Relaxed crystal structures

C2O4N4S3 (C2/c), relaxed in HSE06+D3:
{"group": "C2/c", "cell": {"a": 13.874, "b": 8.425, "c": 8.513, "beta": 126.89}, "sites": [["C", "8f", 0.05, 0.0349, 0.2519], ["O", "8f", 0.1204, 0.2834, 0.3878], ["O", "8f", 0.1471, 0.2007, 0.1774], ["N", "8f", 0.0995, 0.2814, 0.7595], ["N", "8f", 0.1088, 0.1867, 0.273], ["S", "4e", 0, 0.6258, 0.25], ["S", "8f", 0.1389, 0.1074, 0.7546]]}

(N3S4)(NO3) (P21/c), relaxed in HSE06+D3:
{"group": "P2_1/c", "cell": {"a": 5.801, "b": 10.354, "c": 12.299, "beta": 106.82}, "sites": [["S", "4e", 0.1841, 0.1094, 0.2], ["S", "4e", 0.4431, 0.0564, 0.1237], ["S", "4e", 0.1407, 0.3887, 0.1295], ["S", "4e", 0.4979, 0.3124, 0.0192], ["N", "4e", 0.1243, 0.2557, 0.1815], ["N", "4e", 0.5197, 0.1724, 0.0616], ["N", "4e", 0.3172, 0.4035, 0.0551], ["N", "4e", 0.1562, 0.7981, 0.1503], ["O", "4e", 0.3064, 0.8687, 0.2206], ["O", "4e", 0.1795, 0.6802, 0.158], ["O", "4e", -0.0082, 0.8491, 0.0765]]}

(N3S4)(NO3) (P21/c), relaxed in rev-vdW-DF2:
{"group": "P2_1/c", "cell": {"a": 5.818, "b": 10.396, "c": 12.174, "beta": 106.68}, "sites": [["S", "4e", 0.1845, 0.1086, 0.202], ["S", "4e", 0.4557, 0.0571, 0.1258], ["S", "4e", 0.1369, 0.3898, 0.1294], ["S", "4e", 0.5025, 0.3153, 0.0173], ["N", "4e", 0.1206, 0.2559, 0.1836], ["N", "4e", 0.5321, 0.1741, 0.0615], ["N", "4e", 0.3166, 0.406, 0.0535], ["N", "4e", 0.1507, 0.8016, 0.1483], ["O", "4e", 0.3123, 0.8696, 0.2206], ["O", "4e", 0.1729, 0.6819, 0.1507], ["O", "4e", -0.0217, 0.8572, 0.0791]]}

S2N2 (P21/c), relaxed in HSE06+D3:
{"group": "P2_1/c", "cell": {"a": 4.382, "b": 3.755, "c": 8.343, "beta": 106.4}, "sites": [["S", "4e", 0.2045, 0.1217, 0.1062], ["N", "4e", -0.1763, 0.0523, 0.0763]]}

CON2S2 (C2/c), relaxed in HSE06+D3:
{"group": "C2/c", "cell": {"a": 6.548, "b": 5.972, "c": 10.392, "beta": 102.43}, "sites": [["S", "8f", 0.0215, 0.8269, 0.3486], ["N", "8f", 0.0262, 0.0877, 0.364], ["C", "4e", 0, 0.213, 0.25], ["O", "4e", 0, 0.4189, 0.25]]}

C2N2S (Pbca), relaxed in HSE06+D3:
{"group": "Pbca", "cell": {"a": 10.845, "b": 7.45, "c": 10.455}, "sites": [["S", "8c", 0.2343, 0.0112, 0.2423], ["C", "8c", 0.2509, 0.0936, 0.3924], ["C", "8c", -0.113, 0.0197, 0.2921], ["N", "8c", 0.2578, 0.1493, 0.4948], ["N", "8c", -0.0102, 0.0233, 0.3192]]}
